Relaxed structures: amorphous B41C25N25H9 at 2.313 g/cm³

A learned potential made each cell by melting and quenching, and DFT then relaxed it at 0 K.

A cell of the glass, at a fixed density (B45C27H10N27), relaxed in r2SCAN+rVV10:
109
Lattice="9.5126 0 0 0 9.5126 0 0 0 9.5126" pbc="T T T"
N 8.019 6.212 0.045
N 5.353 8.178 0.036
C 8.436 3.209 0.054
C 5.571 5.205 0.164
B 9.065 9.153 0.186
B 4.629 2.886 0.256
N 2.966 5.664 0.43
N 0.55 4.995 0.515
N 7.78 8.547 0.683
B 7.789 2.268 0.843
B 1.77 0.595 1.035
B 0.074 3.669 1.016
B 5.247 7.219 1.037
B 7.886 7.077 1.221
C 0.441 9.326 1.375
N 4.249 3.202 1.602
C 2.968 6.356 1.582
N 7.428 1.324 1.734
B 6.069 5.282 1.669
B 8.288 0.069 1.758
N 6.435 6.738 1.797
N 3.98 7.181 1.78
H 2.025 3.526 1.882
C 2.901 0.872 2.131
B 4.118 1.843 2.175
C 1.079 3.111 2.28
N 8.963 7.008 2.329
B 5.304 3.336 2.636
B 9.434 8.499 2.612
C 2.103 6.111 2.716
H 6.352 7.049 2.771
B 6.56 1.35 2.915
B 1.751 1.726 2.947
N 6.209 4.47 2.852
B 0.668 6.317 2.994
B 4.021 8.065 2.961
N 3.281 9.268 3.034
N 5.28 1.97 3.129
B 7.879 8.95 3.497
H 8.584 2.622 3.679
B 8.2 6.504 3.681
H 0.394 8.707 3.696
B 0.956 3.693 3.759
C 2.859 5.541 3.845
N 7.181 0.622 3.906
B 7.148 5.083 3.878
N 7.479 7.757 4.124
C 4.741 7.428 4.196
B 2.73 0.064 4.3
N 1.75 1.121 4.285
C 2.244 4.364 4.406
C 0.072 6.304 4.413
C 9.194 3.051 4.477
C 3.985 6.15 4.496
B 6.291 7.617 4.952
B 4.599 8.598 5.183
B 6.936 0.564 5.289
N 7.33 4.724 5.326
C 2.887 3.754 5.481
B 8.572 4.032 5.532
N 3.315 9.063 5.501
H 8.887 0.286 5.672
B 1.678 1.434 5.712
C 4.406 5.569 5.689
N 5.903 9.126 5.683
H 5.066 1.828 5.832
B 8.94 2.319 5.843
C 0.174 6.651 5.765
C 4.04 4.311 6.05
C 8.168 0.998 6.143
H 8.787 7.163 6.127
C 2.346 2.668 6.33
B 7.056 5.519 6.532
C 6.412 7.02 6.469
H 2.016 5.925 6.609
N 1.49 0.421 6.775
C 1.07 6.43 6.774
B 4.998 6.46 6.789
B 2.771 9.282 6.783
C 4.973 2.044 6.893
C 9.233 3.497 6.904
B 6.375 8.52 6.964
B 1.254 3.463 7.224
B 4.765 3.545 7.203
C 3.478 2.299 7.341
B 8.075 0.534 7.606
N 7.318 4.822 7.762
N 4.181 6.706 7.953
H 0.001 7.706 7.972
N 3.609 9.174 7.963
C 6.665 0.097 8.082
B 1.048 0.67 8.149
B 5.536 1.207 8.08
B 8.286 3.793 8.099
C 0.693 6.881 8.135
B 3.361 3.617 8.255
N 2.03 4.059 8.337
N 9.192 0.322 8.454
B 4.319 8.092 8.487
B 3.407 1.106 8.596
H 1.582 7.278 8.647
C 4.775 4.099 8.771
B 6.974 5.498 8.992
B 4.184 5.703 9.04
N 1.997 1 9.19
B 9.407 5.954 9.223
N 4.748 1.502 9.334
B 6.593 8.816 9.357
B 1.849 4.896 9.476

A cell of the glass, at a fixed density (B44C27H9N27), relaxed in r2SCAN+rVV10:
107
Lattice="9.4812 0 0 0 9.4812 0 0 0 9.4812" pbc="T T T"
C 6.109 6.763 0.016
N 7.319 1.101 0.15
B 4.623 3.769 0.146
B 4.608 1.971 0.228
C 3.225 2.83 0.407
C 1.879 5.767 0.493
B 8.29 0.182 0.719
N 7.937 8.277 0.699
B 2.075 7.321 0.759
N 3.596 7.661 0.856
B 6.968 2.154 1.025
N 5.617 2.736 0.957
N 2.463 0.472 1.124
B 1.079 9.201 1.345
N 9.386 0.601 1.543
B 3.089 1.676 1.528
N 6.273 6.785 1.476
C 1.904 4.988 1.633
B 2.983 3.886 1.663
B 7.168 7.872 1.828
B 5.344 3.923 1.856
B 3.165 8.703 1.868
N 7.847 2.476 2.081
H 5.029 9.462 2.057
N 1.71 8.057 2.19
B 7.966 3.894 2.347
C 6.604 4.641 2.339
B 9.039 1.685 2.402
B 0.758 5.311 2.632
B 5.886 5.937 2.595
N 9.357 4.176 2.664
C 4.188 0.006 2.798
C 3.872 1.474 2.812
C 3.992 3.894 2.857
C 7.264 8.668 3.152
H 8.199 9.194 3.168
B 0.874 7.757 3.31
N 0.374 6.437 3.444
C 4.321 2.568 3.474
N 4.923 6.178 3.641
N 0.208 1.95 3.701
B 3.958 5.145 3.85
B 4.939 8.781 3.892
B 0.057 3.436 3.969
C 6.374 9.175 4.071
N 0.398 8.815 4.221
B 0.887 0.772 4.266
H 5.848 3.722 4.286
C 5.247 2.85 4.564
B 9.123 5.975 4.591
B 4.621 7.334 4.565
H 2.469 1.832 4.95
N 2.085 0.893 4.978
C 6.718 0.539 5.122
C 9.181 4.5 5.068
C 3.047 5.651 5.082
B 8.765 8.509 5.084
C 3.251 7.035 5.207
H 1.475 8.021 5.323
B 6.286 1.963 5.405
N 8.05 0.339 5.646
C 8.425 7.007 5.558
B 6.929 6.466 5.652
N 7.476 2.658 5.823
B 7.736 4.069 5.947
B 2.753 9.471 5.88
B 8.514 1.774 6.02
C 4.927 2.89 6.001
C 6.526 5.045 6.05
N 5.688 7.224 6.037
C 2.39 7.904 5.994
C 2.421 5.093 6.175
H 2.35 4.014 6.266
C 9.067 4.641 6.621
N 3.761 0.583 6.654
B 3.953 2.005 6.721
B 5.396 4.128 6.836
N 0.108 2.14 6.853
B 8.819 6.184 6.926
B 5.829 6.043 6.974
C 1.725 7.25 7.141
B 8.126 9.236 7.063
B 5.687 8.161 7.155
B 0.305 3.498 7.342
C 1.941 5.881 7.274
H 3.262 2.631 7.463
N 0.001 9.211 7.469
B 0.604 1.041 7.594
C 6.888 8.829 7.816
B 4.076 0.028 7.987
N 4.52 8.104 7.999
B 0.565 7.982 8.132
N 8.767 6.887 8.26
N 1.251 3.743 8.411
C 5.14 4.494 8.36
C 5.731 5.755 8.518
N 1.567 1.32 8.557
B 1.73 5.107 8.589
H 3.055 9.168 8.61
B 6.369 0.52 8.734
N 4.978 0.937 8.811
B 2.001 2.635 8.894
B 7.396 7.677 8.921
H 9.033 6.232 9.002
B 2.113 0.169 9.211
B 4.58 7.557 9.304
N 1.252 8.393 9.425

A cell of the glass, at a fixed density (B43C27H10N27), relaxed in r2SCAN+rVV10:
107
Lattice="9.4551 0 0 0 9.4551 0 0 0 9.4551" pbc="T T T"
C 4.358 4.453 0.019
C 7.206 5.927 0.049
B 3.059 3.541 0.168
N 7.793 1.287 0.52
C 3.187 7.651 0.545
N 9 4.601 0.733
B 3.493 1.611 0.827
B 8.465 0.013 0.908
C 0.612 9.187 0.918
H 4.608 1.872 1.115
B 4.552 7.611 1.187
C 6.717 3.498 1.324
C 2.107 3.992 1.275
B 7.543 4.899 1.271
B 4.626 5.138 1.345
C 2.305 7.162 1.445
C 7.522 8.275 1.382
B 0.732 4.572 1.542
B 0.934 7.725 1.54
B 7.653 2.208 1.623
N 4.918 8.996 1.621
N 2.759 0.868 1.773
N 5.109 6.43 1.761
B 1.387 0.468 2.064
H 2.66 6.495 2.221
B 8.178 7.131 2.179
B 6.179 8.624 2.152
N 0.084 6.925 2.337
B 3.736 0.034 2.382
B 5.631 3.272 2.364
N 4.378 4.092 2.408
C 2.915 4.192 2.447
N 7.411 5.98 2.715
C 0.371 5.531 2.829
N 8.055 1.769 3.025
B 5.941 6.358 3.046
B 8.408 5.148 3.36
N 0.913 0.35 3.48
N 6.018 8.106 3.542
B 8.883 0.659 3.69
N 5.878 2.966 3.73
C 2.524 4.583 3.675
N 3.446 9.023 3.695
B 4.862 4.174 3.942
B 7.204 2.564 4.031
C 1.32 5.355 4.014
N 5.317 5.625 4.155
B 4.609 8.347 4.169
B 2.008 9.143 4.308
H 1.664 6.347 4.358
B 7.173 8.188 4.533
C 3.439 4.154 4.735
B 8.647 4.178 4.669
N 8.087 9.295 4.671
H 2.847 2.065 5.097
B 4.449 6.178 5.098
N 7.908 3.089 5.213
C 0.598 4.604 5.166
N 4.419 7.644 5.416
C 2.87 3.031 5.625
N 1.936 8.553 5.636
N 3.562 5.255 5.73
N 6.969 7.342 5.693
B 7.375 0.388 5.866
B 1.37 3.536 5.989
B 9.245 5.722 5.986
N 5.963 0.087 6.1
H 4.926 3.01 6.081
B 7.55 6.166 6.206
B 5.723 7.996 6.244
B 3.235 8.195 6.203
B 8.516 2.516 6.335
H 6.306 4.386 6.583
N 8.152 1.211 6.747
C 4.019 3.09 6.709
B 0.965 8.081 6.686
H 1.73 6.025 6.948
C 0.765 6.531 6.941
B 3.854 4.618 6.971
C 0.398 2.989 7.084
C 6.54 5.31 7.119
B 5.423 0.548 7.354
H 4.24 0.956 7.403
B 9.225 0.745 7.541
B 5.267 6.079 7.722
N 5.252 7.56 7.713
N 0.735 1.784 7.811
H 0.196 3.824 7.776
B 3.689 8.25 7.753
C 0.235 8.793 7.937
B 4.37 2.22 7.955
C 9.364 6.439 8.165
C 4.038 5.354 8.298
N 6.139 0.112 8.521
C 6.707 5.007 8.54
H 3.221 6.049 8.486
C 8.818 7.636 8.517
B 1.792 1.314 8.572
N 5.759 2.397 8.597
B 6.295 8.204 8.591
C 2.773 8.435 8.902
N 3.047 2.108 8.952
C 1.429 9.23 8.974
B 6.613 1.329 9.089
B 8.743 5.368 9.074
B 5.973 3.733 9.287
C 7.467 7.485 9.357

A cell of the glass, at a fixed density (B45C27H10N27), relaxed in r2SCAN+rVV10:
109
Lattice="9.5126 0 0 0 9.5126 0 0 0 9.5126" pbc="T T T"
B 8.313 0.368 0.023
H 1.193 2.59 0.029
H 1.392 4.371 0.023
B 4.487 1.809 0.058
C 6.777 7.319 0.052
B 8.342 7.61 0.196
C 7.482 1.59 0.392
N 3.255 6.303 0.51
B 8.569 2.747 0.575
B 1.939 6.88 0.702
C 0.697 9.04 0.924
C 2.881 0.58 1.049
C 5.004 8.889 1.007
B 5.943 3.657 1.089
C 8.746 8.786 1.101
N 3.611 1.896 1.216
B 2.879 3.161 1.212
N 6.225 5.051 1.165
C 5.939 7.848 1.231
C 1.412 0.559 1.469
N 9.381 2.789 1.764
N 1.516 6.189 1.848
C 3.913 9.23 1.824
B 7.035 1.668 1.884
B 3.021 5.649 1.915
H 0.115 3.745 2.019
N 3.043 4.18 2.189
B 0.881 1.873 2.264
N 6.339 2.898 2.254
H 8.334 6.21 2.293
N 5.792 7.115 2.37
B 6.19 5.694 2.457
B 8.236 9.024 2.543
N 7.583 0.782 2.842
B 0.78 6.053 3.013
N 3.627 6.351 3.148
B 4.512 7.424 3.087
N 1.712 2.472 3.318
B 2.166 3.909 3.281
C 8.802 6.512 3.259
C 3.922 8.875 3.3
B 6.603 3.539 3.532
C 8.397 7.901 3.599
H 4.653 0.076 3.73
N 6.299 4.969 3.698
H 8.405 5.83 4.007
H 9.016 1.46 4.141
C 1.571 5.15 4.112
B 2.591 6.355 4.121
C 7.942 1.288 4.173
H 6.548 8.129 4.167
B 2.329 1.718 4.329
B 2.658 8.789 4.313
N 1.837 0.387 4.657
C 7.205 2.594 4.653
C 7.533 8.092 4.765
N 2.28 7.513 4.903
B 6.13 5.7 4.976
B 7.396 0.114 5.075
B 5.964 1.947 5.375
C 3.202 2.375 5.437
B 1.018 5.081 5.547
C 6.836 7.023 5.557
N 6.274 0.599 5.742
B 0.975 0.339 5.808
C 7.964 3.202 5.82
C 4.698 2.571 5.903
B 0.03 2.816 5.917
N 5.146 5.314 5.966
B 1.298 7.436 5.953
N 1.061 3.728 6.095
B 2.435 3.374 6.229
B 4.526 4.059 6.231
N 0.21 1.447 6.291
N 0.766 6.176 6.442
N 0.771 8.628 6.527
N 3.999 9.503 6.515
B 5.404 0.072 6.723
B 3.723 1.482 6.681
B 7.981 4.209 6.862
N 6.43 7.193 6.864
B 5.168 6.344 7.113
B 8.79 1.378 7.364
C 3.357 4.16 7.395
C 7.77 2.55 7.532
H 2.871 5.128 7.523
B 9.508 6.148 7.711
N 3.961 7.265 7.713
B 9.509 8.593 7.729
B 3.714 8.692 7.698
C 8.497 5.025 7.935
N 3.099 1.692 8.058
B 6.519 8.021 8.12
N 5.914 9.292 8.076
N 8.818 0.239 8.199
B 2.705 3.024 8.305
B 4.728 4.147 8.349
N 5.22 5.525 8.483
B 6.756 2.342 8.715
B 8.44 3.734 8.664
C 9.506 7.35 8.697
H 1.96 8.494 8.773
B 4.007 6.456 8.879
B 3.283 0.494 8.952
B 4.996 0.1 9.176
C 5.408 3.046 9.188
C 1.901 3.412 9.503
B 6.248 5.846 9.5
C 1.232 8.027 9.456

A cell of the glass, at a fixed density (B45C27H10N27), relaxed in r2SCAN+rVV10:
109
Lattice="9.5126 0 0 0 9.5126 0 0 0 9.5126" pbc="T T T"
N 9.359 2.791 0.008
C 8.812 1.564 0.083
N 4.103 4.506 0.061
C 0.368 5.322 0.321
H 7.187 7.237 0.27
B 6.279 0.156 0.399
B 8.5 8.444 0.45
C 2.616 9.113 0.511
B 9.276 3.951 0.875
N 0.459 8.011 0.916
C 7.752 6.603 0.974
B 9.413 6.648 0.96
N 5.049 0.435 1.086
B 4.067 8.884 1.063
B 3.5 4.666 1.337
B 8.283 0.923 1.367
C 7.418 9.201 1.382
H 6.136 2.366 1.529
H 1.557 1.73 1.591
B 5.125 1.72 1.642
N 4.385 7.603 1.593
B 1.623 9.032 1.865
N 2.749 5.744 2.02
N 8.776 3.824 2.214
B 3.139 7.084 2.226
C 1.158 1.004 2.311
C 6.964 6.788 2.332
N 4.028 2.22 2.365
B 3.354 3.416 2.382
B 5.505 7.437 2.528
C 9.162 1.313 2.571
B 7.143 8.406 2.781
H 3.558 1.5 2.89
B 1.82 5.021 2.93
B 8.731 5.055 3.02
C 8.885 2.722 3.056
C 2.32 8.123 3.074
N 2.259 3.695 3.319
N 0.499 5.572 3.39
C 7.362 5.748 3.451
H 9.068 7.902 3.567
C 1.881 1.107 3.686
C 5.613 8.43 3.72
B 3.012 9.414 3.736
B 8.953 0.424 3.824
N 8.348 8.554 3.906
B 6.242 4.817 3.969
C 4.569 9.473 4.12
B 1.944 2.617 4.249
C 8.804 2.809 4.427
H 7.574 6.321 4.367
B 1.957 7.742 4.529
N 5.355 4.149 4.579
H 6.137 8.133 4.624
B 0.967 0.508 4.827
B 0.735 5.674 4.798
C 4.615 0.964 4.992
C 9.021 1.44 5.05
N 1.997 6.337 5.129
H 4.78 7.214 5.095
B 8.2 8.354 5.438
B 4.399 3.578 5.46
B 8.478 3.883 5.578
C 1.554 8.846 5.566
N 1.645 2.774 5.704
N 9.26 5.074 5.717
B 3.222 5.887 5.718
C 4.294 1.969 5.812
B 7.801 1.082 5.945
N 4.261 6.916 5.913
B 0.721 1.73 6.14
N 3.388 4.458 6.066
N 9.024 7.453 6.163
N 7.398 9.281 6.153
B 2.17 3.822 6.552
B 8.805 6.09 6.583
C 7.147 2.173 6.746
C 7.421 3.511 6.692
B 1.991 8.738 7.022
B 3.561 1.459 7.143
B 4.668 7.28 7.207
N 2.969 0.153 7.489
C 0.369 1.513 7.58
N 6.069 7.71 7.58
B 6.989 8.949 7.632
B 9.219 7.713 7.655
B 6.432 4.072 7.828
B 6.705 6.497 7.788
C 1.359 4.135 7.869
N 8.229 6.24 7.942
B 6.282 1.781 7.961
N 5.866 5.365 8.018
N 1.367 7.743 8.017
N 3.717 6.623 8.224
B 0.539 2.918 8.261
B 2.292 6.5 8.306
C 9.12 0.724 8.435
C 8.511 8.844 8.414
N 6.308 0.481 8.486
N 5.762 2.995 8.518
C 3.416 2.09 8.648
C 1.39 5.232 8.727
B 4.56 5.518 8.66
H 2.423 2.54 8.796
B 3.023 0.583 8.891
B 4.463 3.162 9.056
H 7.642 4.438 9.332
B 8.241 5.489 9.318
B 1.541 8.242 9.449

A cell of the glass, at a fixed density (B44C27H9N27), relaxed in r2SCAN+rVV10:
107
Lattice="9.4812 0 0 0 9.4812 0 0 0 9.4812" pbc="T T T"
B 1.129 6.558 0.004
N 2.739 2.986 0.261
B 7.763 6.555 0.382
H 6.699 0.718 0.526
C 4.345 5.022 0.623
B 3.768 1.912 0.703
N 6.26 6.827 0.667
B 3.341 6.284 0.934
N 6.77 9.244 0.87
C 8.108 4.025 0.969
B 3.237 8.824 0.986
C 0.287 8.788 1.11
C 0.341 2.137 1.288
C 8.454 2.644 1.381
C 5.181 4.073 1.362
C 0.592 7.256 1.356
N 3.163 0.684 1.522
N 8.708 6.536 1.59
B 6.713 4.29 1.68
B 9.1 5.05 1.68
C 4.688 2.849 1.923
C 3.081 7.419 1.988
B 7.597 8.94 2.01
B 0.173 0.541 2.175
B 7.468 1.904 2.242
B 1.126 3.163 2.307
N 0.777 4.605 2.409
B 6.216 6.71 2.43
B 2.308 1.077 2.621
B 5.856 2.076 2.631
C 1.558 7.1 2.554
B 7.818 7.346 2.672
N 8.152 0.642 2.808
N 2.221 2.521 2.936
C 6.486 5.204 2.872
B 3.559 3.052 3.041
B 1.415 5.642 3.278
B 3.818 7.592 3.342
N 1.264 0.259 3.385
N 5.233 7.283 3.557
B 1.442 8.131 3.808
C 5.449 1.521 3.986
H 5.644 8.129 3.983
H 8.782 4.739 4.088
N 8.266 7.285 4.056
C 6.304 5.021 4.22
B 7.829 0.602 4.285
N 3.946 3.599 4.338
N 2.941 7.947 4.497
C 6.29 0.687 4.775
C 1.89 5.415 4.8
B 0.026 7.597 4.764
B 0.814 0.489 4.858
B 4.533 2.37 4.904
C 8.474 4.141 4.935
B 3.36 4.763 4.863
B 5.51 6.192 4.957
C 7.09 4.119 5.097
N 8.887 0.674 5.233
B 7.728 7.114 5.407
B 2.755 6.746 5.538
N 4.124 5.768 5.68
C 0.058 3.77 5.824
C 1.307 4.403 5.801
B 3.14 8.966 5.759
N 1.796 0.203 5.888
N 6.386 6.922 5.919
C 5.843 0.166 5.999
N 8.975 7.259 6.119
C 4.185 1.874 6.343
B 6.536 3.693 6.416
C 4.377 0.308 6.487
H 3.112 2.084 6.491
B 8.296 0.697 6.636
N 2.578 7.669 6.857
B 1.524 8.784 6.952
B 6.908 9.256 7.015
B 9.476 2.881 7.141
B 4.204 5.377 7.14
B 1.978 4.013 7.218
B 5.97 7.165 7.266
N 8.605 1.81 7.444
H 0.574 5.394 7.633
B 9.177 7.37 7.557
B 4.899 2.342 7.694
C 5.995 3.391 7.674
N 3.225 4.482 7.744
H 7.634 5.797 7.773
N 5.078 6.223 7.94
N 6.393 8.317 8.03
C 0.446 8.719 8.035
N 1.045 3.212 8.067
B 4.16 0.254 8.187
B 2.979 7.528 8.316
H 8.44 1.666 8.436
C 0.24 6.074 8.389
C 8.27 6.327 8.481
H 6.494 3.707 8.585
N 4.469 1.493 8.834
N 3.563 8.667 9.006
B 3.382 4.129 9.159
N 2.533 6.505 9.234
B 5.272 6.027 9.333
C 0.357 9.018 9.291
B 1.37 2.703 9.412
H 8.192 4.156 9.366
B 6.429 8.226 9.448
